Relaxed surfaces of Sr4Y6Si6O25 (P-6)

Miller indices refer to the conventional cell with roughly a = 9.5 Å, c = 7.0 Å. A slab's termination, or an adsorbate's site, needn't be the most stable one. Unless it was free, the lattice is the bulk crystal's, which may come from another functional.

A (0001) slab (50 O, 12 Si, 8 Sr and 12 Y atoms), relaxed in r2SCAN with the first 33 atoms held:
82
Lattice="9.4979 0 0 -4.749 8.2254 0 0 0 29.3957" pbc="T T F"
O 0 0 12.992
Si 5.896 0.149 12.992
O 4.391 0.755 12.992
Y -1.097 1.928 12.992
Si 1.93 3.044 12.992
O 6.649 3.425 12.992
O 0.489 3.775 12.992
O 3.208 4.045 12.992
Si 6.42 5.032 12.992
O -1.724 5.914 12.992
Y 3.627 6.312 12.992
O 1.235 6.761 12.992
Y -2.531 8.211 12.992
O 6.696 0.753 14.289
O 2.053 2.05 14.289
O 5.498 5.423 14.289
Sr 4.749 2.742 14.691
Sr 0 5.484 14.705
O -0.631 2.525 15.245
O 2.878 6.416 15.245
O -2.246 7.51 15.245
Y 6.86 0.058 16.495
O 3.556 1.44 16.495
Y 1.369 2.255 16.495
O 6.473 2.36 16.495
Si -1.56 3.023 16.495
O 1.559 4.426 16.495
O 4.218 4.426 16.495
O -1.695 4.662 16.495
Si 2.911 5.363 16.495
Y 6.017 5.912 16.495
O 0.136 7.363 16.495
Si -1.352 8.065 16.495
Sr 0 5.484 7.908
O -0.291 2.964 8.199
O 2.328 6.491 8.199
O -2.036 6.995 8.199
O 3.283 1.357 9.088
O 6.681 2.165 9.088
O 4.283 4.704 9.088
Si -1.447 2.964 9.358
Si 2.906 5.49 9.358
Si -1.459 7.997 9.358
Y 6.817 0.053 9.643
Y 1.386 2.295 9.643
Y 6.044 5.877 9.643
O 1.664 4.455 9.676
O -1.723 4.556 9.676
O 0.058 7.439 9.676
O -0.656 2.252 10.621
O 3.126 6.531 10.621
O -2.471 7.667 10.621
Sr 4.749 2.742 11.111
Sr 0 5.484 11.355
O 6.644 0.797 11.683
O 2.117 2.073 11.683
O 5.486 5.355 11.683
O -0.627 2.477 17.708
O 2.918 6.444 17.708
O -2.29 7.53 17.708
Sr 4.749 2.742 18.3
O 6.713 0.719 18.651
O 2.015 2.052 18.651
O 5.518 5.454 18.651
Sr 0 5.484 18.811
Y 2.218 0.042 19.882
O 4.431 0.661 19.9
Y 8.352 1.899 19.882
O 6.71 3.507 19.9
O 3.106 4.058 19.9
Y 3.677 6.284 19.882
O 0 0 19.971
Si 5.977 0.189 20.052
Si 1.924 2.954 20.052
Si 6.346 5.082 20.052
O 0.416 3.515 20.193
O -1.912 6.108 20.193
O 1.497 6.828 20.193
O 6.669 1.086 21.22
O 2.354 1.907 21.22
O 5.223 5.233 21.22
Sr 4.749 2.742 21.6

A (0001) slab (50 O, 12 Si, 8 Sr and 12 Y atoms), relaxed in r2SCAN with the first 33 atoms held:
82
Lattice="9.4979 0 0 -4.749 8.2254 0 0 0 28.8703" pbc="T T F"
O 0 0 12.452
Si 5.896 0.149 12.452
O 4.391 0.755 12.452
Y -1.097 1.928 12.452
Si 1.93 3.044 12.452
O 6.649 3.425 12.452
O 0.489 3.775 12.452
O 3.208 4.045 12.452
Si 6.42 5.032 12.452
O -1.724 5.914 12.452
Y 3.627 6.312 12.452
O 1.235 6.761 12.452
Y -2.531 8.211 12.452
O 6.696 0.753 13.749
O 2.053 2.05 13.749
O 5.498 5.423 13.749
Sr 4.749 2.742 14.15
Sr 0 5.484 14.165
O -0.631 2.525 14.705
O 2.878 6.416 14.705
O -2.246 7.51 14.705
Y 6.86 0.058 15.955
O 3.556 1.44 15.955
Y 1.369 2.255 15.955
O 6.473 2.36 15.955
Si -1.56 3.023 15.955
O 1.559 4.426 15.955
O 4.218 4.426 15.955
O -1.695 4.662 15.955
Si 2.911 5.363 15.955
Y 6.017 5.912 15.955
O 0.136 7.363 15.955
Si -1.352 8.065 15.955
O -0.468 2.461 7.808
O 2.851 6.589 7.808
O -2.383 7.4 7.808
O 3.318 1.468 8.808
O 6.568 2.139 8.808
O 4.361 4.618 8.808
Si -1.538 2.939 8.922
Si 2.973 5.424 8.922
Si -1.435 8.088 8.922
Y 1.312 2.302 9.051
O 1.73 4.384 9.102
O -1.818 4.535 9.102
Y -3.411 5.938 9.051
O 0.088 7.532 9.102
Y 2.099 8.211 9.051
O -0.678 2.498 10.289
O 2.924 6.389 10.289
O -2.246 7.564 10.289
Sr 4.749 2.742 10.384
Sr 0 5.484 10.553
O 6.749 0.76 11.221
O 2.033 2.001 11.221
O 5.465 5.464 11.221
O -0.654 2.594 17.263
O 2.83 6.362 17.263
O -2.175 7.495 17.263
Sr 4.749 2.742 17.69
Sr 0 5.484 17.732
O 6.71 0.657 18.225
O 1.963 2.086 18.225
O 5.574 5.482 18.225
Y 2.206 0.06 19.328
Y 8.343 1.881 19.328
Y 3.697 6.285 19.328
O 0 0 19.446
O 4.416 0.667 19.527
O 6.713 3.491 19.527
O 3.118 4.068 19.527
Si 5.961 0.18 19.613
Si 1.925 2.973 19.613
Si 6.361 5.072 19.613
O 0.431 3.643 19.815
O -1.809 6.031 19.815
O 1.378 6.777 19.815
O 6.706 1.029 20.778
O 2.287 1.903 20.778
O 5.254 5.293 20.778
Sr 4.749 2.742 21.109
Sr 0 5.484 21.26
